Relaxed structures from a DFT study of the aqueous half-reaction [RuF3(H2O)3] + e⁻ ⇌ [RuF3(H2O)3]⁻

They can include metastable forms and fragments. Learned potentials proposed many of the starting structures.

A dissolved species (3 F, 6 H, 3 O and 1 Ru atoms, charge -1, singlet), relaxed in B3LYP-D4 in a continuum of water:
13
pbc="F F F"
Ru -0.02 -0.347 0.302
F 1.379 -0.518 1.838
F 0.489 -2.148 -0.621
F -1.583 -0.985 1.539
O -0.645 1.502 1.269
O -1.465 -0.205 -1.329
O 1.596 0.282 -1.01
H -1.354 1.117 1.822
H -1.35 -1.009 -1.865
H 2.38 0.564 -0.509
H -1.298 0.527 -1.945
H 1.844 -0.58 -1.396
H 0.027 1.801 1.905

A dissolved species (3 F, 6 H, 3 O and 1 Ru atoms, charge -1, singlet), relaxed in B3LYP-D4 in a continuum of water:
13
pbc="F F F"
Ru 0.033 -0.382 0.376
F 1.405 -0.697 1.917
F 0.431 -2.165 -0.633
F -1.544 -0.997 1.604
O -0.466 1.45 1.439
O -1.401 -0.105 -1.243
O 1.693 0.205 -0.907
H -1.191 1.088 1.985
H -1.318 -0.897 -1.802
H 1.85 -0.636 -1.377
H -1.194 0.637 -1.834
H 1.462 0.842 -1.602
H 0.239 1.657 2.076

A dissolved species (3 F, 6 H, 3 O and 1 Ru atoms, charge -1, singlet), relaxed in B3LYP-D4 in a continuum of water:
13
pbc="F F F"
Ru -0.156 -0.369 -0.062
F -1.575 0.294 -1.486
F -0.641 -2.352 -0.489
F 1.275 -0.963 1.372
O -1.977 -0.161 1.082
O 0.356 1.694 0.425
O 1.65 -0.592 -1.219
H -1.958 0.56 1.733
H 0.585 2.232 -0.351
H 2.223 -0.911 -0.493
H 1.145 1.726 0.99
H -2.53 0.173 0.346
H 1.603 -1.331 -1.848

A dissolved species (3 F, 6 H, 3 O and 1 Ru atoms, charge -1, singlet), relaxed in B3LYP-D4 in a continuum of water:
13
pbc="F F F"
Ru -0.338 0.009 0.223
F -2.238 0.129 1.074
F -0.066 -1.904 1.083
F -0.538 1.915 -0.67
O 1.654 -0.091 -0.66
O 0.562 0.427 2.142
O -1.26 -0.405 -1.682
H 1.818 0.681 -1.226
H 0.679 -0.505 2.418
H -1.341 0.528 -1.966
H 1.78 -0.857 -1.243
H 1.461 0.793 2.094
H -2.174 -0.721 -1.587

A dissolved species (3 F and 1 Ru atoms, charge -1, singlet), relaxed in B3LYP-D4 in a continuum of water:
4
pbc="F F F"
Ru -0.219 -0.349 -0.395
F -0.158 -0.945 1.481
F 1.668 0.007 -0.775
F -1.291 1.287 -0.311

A dissolved species (3 F, 6 H, 3 O and 1 Ru atoms, charge -1, singlet), relaxed in B3LYP-D4 in a continuum of water:
13
pbc="F F F"
Ru -0.257 -0.262 -0.277
F -1.54 -1.429 0.887
F -1.537 0.21 -1.864
F 0.596 -1.844 -1.332
O -1.187 1.353 0.861
O 1.026 -0.761 1.408
O 1.019 1.005 -1.502
H -1.815 0.904 1.454
H -0.581 1.825 1.454
H 1.773 -1.328 1.152
H 0.426 -1.347 1.907
H 1.695 0.458 -1.937
H 0.382 1.217 -2.21

A dissolved species (3 F, 6 H, 3 O and 1 Ru atoms, charge -1, singlet), relaxed in B3LYP-D4 in a continuum of water:
13
pbc="F F F"
Ru -0.308 0.38 -0.232
F -2.273 1.009 0.075
F 0.484 2.252 0.24
F -0.49 0.548 -2.311
O -1.131 -1.558 -0.82
O 1.765 -0.235 -0.545
O -0.087 0.248 1.928
H 0.239 1.152 2.101
H 2.094 -0.848 0.133
H -0.532 -2.312 -0.703
H 2.331 0.551 -0.46
H -1.144 -1.39 -1.783
H -0.947 0.204 2.378

A dissolved species (3 F, 6 H, 3 O and 1 Ru atoms, charge -1, singlet), relaxed in B3LYP-D4 in a continuum of water:
13
pbc="F F F"
Ru -0.393 0.273 -0.264
F 0.009 1.474 -1.933
F -2.268 -0.256 -1.011
F -1.19 1.683 1.053
O 1.547 0.867 0.545
O 0.462 -1.131 -1.703
O -0.797 -0.921 1.509
H 0.637 -0.474 -2.406
H -1.484 -1.595 1.374
H 1.402 1.613 1.151
H -1.222 -0.232 2.055
H 1.963 0.183 1.094
H 1.334 -1.484 -1.463

A dissolved species (3 F, 6 H, 3 O and 1 Ru atoms, charge -1, singlet), relaxed in B3LYP-D4 in a continuum of water:
13
pbc="F F F"
Ru 0.103 -0.111 0.377
F 1.655 -1.172 -0.585
F 0.913 -0.508 2.258
F -1.478 0.978 1.269
O -0.752 0.236 -1.598
O -0.619 -2.143 0.313
O 0.833 1.92 0.465
H 0.019 2.301 0.853
H -0.092 0.067 -2.291
H 0.18 -2.522 -0.109
H 0.931 2.351 -0.4
H -0.652 -2.548 1.196
H -1.04 1.152 -1.747

A dissolved species with 12 outer waters (3 F, 30 H, 15 O and 1 Ru atoms, charge -1, singlet), relaxed in B3LYP-D4 in a continuum of water:
49
pbc="F F F"
Ru -0.562 0.186 0.311
F 0.802 0.087 1.944
F -0.084 -1.84 -0.255
F -2.108 -0.598 1.528
O -1.124 2.192 0.795
O -1.972 0.339 -1.327
O 1.04 0.995 -0.917
H -1.971 2.174 1.303
H -2.018 -0.544 -1.782
H 1.695 1.431 -0.323
H -1.582 0.938 -2.01
H 1.521 0.221 -1.319
H -0.482 2.74 1.315
O -0.423 1.739 -3.063
H 0.238 1.746 -2.332
H -0.474 2.644 -3.405
O 0.653 -3.862 1.239
H 1.044 -4.512 0.638
H 0.321 -3.136 0.651
O 0.359 -0.83 -4.028
H 0.091 0.095 -3.845
H 1.069 -1.003 -3.377
O -3.524 1.562 1.94
H -3.999 1.61 1.081
H -3.073 0.679 1.891
O 2.492 1.871 1.225
H 1.936 1.137 1.617
H 3.414 1.673 1.443
O 4.091 -1.633 0
H 3.532 -1.725 0.819
H 4.568 -0.798 0.115
O 2.01 -1.35 -1.774
H 1.272 -1.685 -1.207
H 2.824 -1.471 -1.226
O 2.468 -1.938 2.16
H 1.831 -1.18 2.098
H 1.921 -2.717 1.914
O -4.462 1.4 -0.698
H -4.528 2.239 -1.178
H -3.593 1.022 -0.969
O 0.71 3.728 2.105
H 0.801 4.585 1.663
H 1.498 3.204 1.824
O -1.593 -2.096 -2.428
H -1.032 -2.185 -1.621
H -0.964 -1.743 -3.099
O -1.36 -2.151 3.499
H -1.636 -1.549 2.759
H -1.637 -1.691 4.304

A dissolved species with 12 outer waters (3 F, 30 H, 15 O and 1 Ru atoms, charge -1, singlet), relaxed in B3LYP-D4 in a continuum of water:
49
pbc="F F F"
Ru -0.724 0.348 0.013
F 0.598 0.209 1.71
F -0.381 -1.706 -0.45
F -2.357 -0.274 1.226
O -1.169 2.414 0.434
O -2.085 0.534 -1.635
O 0.915 1.022 -1.23
H -1.842 2.419 1.156
H -2.269 -0.355 -2.017
H 1.601 1.428 -0.641
H -1.681 1.086 -2.347
H 1.397 0.308 -1.732
H -0.416 2.929 0.818
O 2.597 -1.589 1.727
H 1.83 -0.969 1.761
H 2.438 -2.115 0.911
O -0.142 1.857 3.616
H 0.211 1.587 4.476
H 0.153 1.164 2.967
O 2.496 1.841 0.8
H 3.361 1.372 0.86
H 1.862 1.232 1.251
O -4.159 -1.754 0.081
H -4.332 -2.507 0.665
H -3.483 -1.198 0.561
O 1.922 -2.755 -0.701
H 0.981 -2.418 -0.603
H 1.856 -3.702 -0.891
O 4.627 0.093 1.024
H 5.217 0.211 1.784
H 3.951 -0.572 1.321
O 0.793 3.788 1.802
H 0.531 3.269 2.594
H 1.577 3.304 1.466
O -2.774 1.894 2.622
H -2.726 1.008 2.178
H -1.955 1.919 3.162
O -0.568 2.167 -3.225
H 0.097 1.947 -2.532
H -0.802 3.095 -3.068
O -2.551 -4.341 -3.677
H -2.503 -3.581 -3.045
H -2.717 -5.114 -3.118
O 2.277 -0.847 -2.605
H 2.283 -1.618 -1.986
H 3.204 -0.578 -2.689
O -2.414 -2.173 -2.008
H -3.135 -2.15 -1.332
H -1.59 -2.129 -1.454
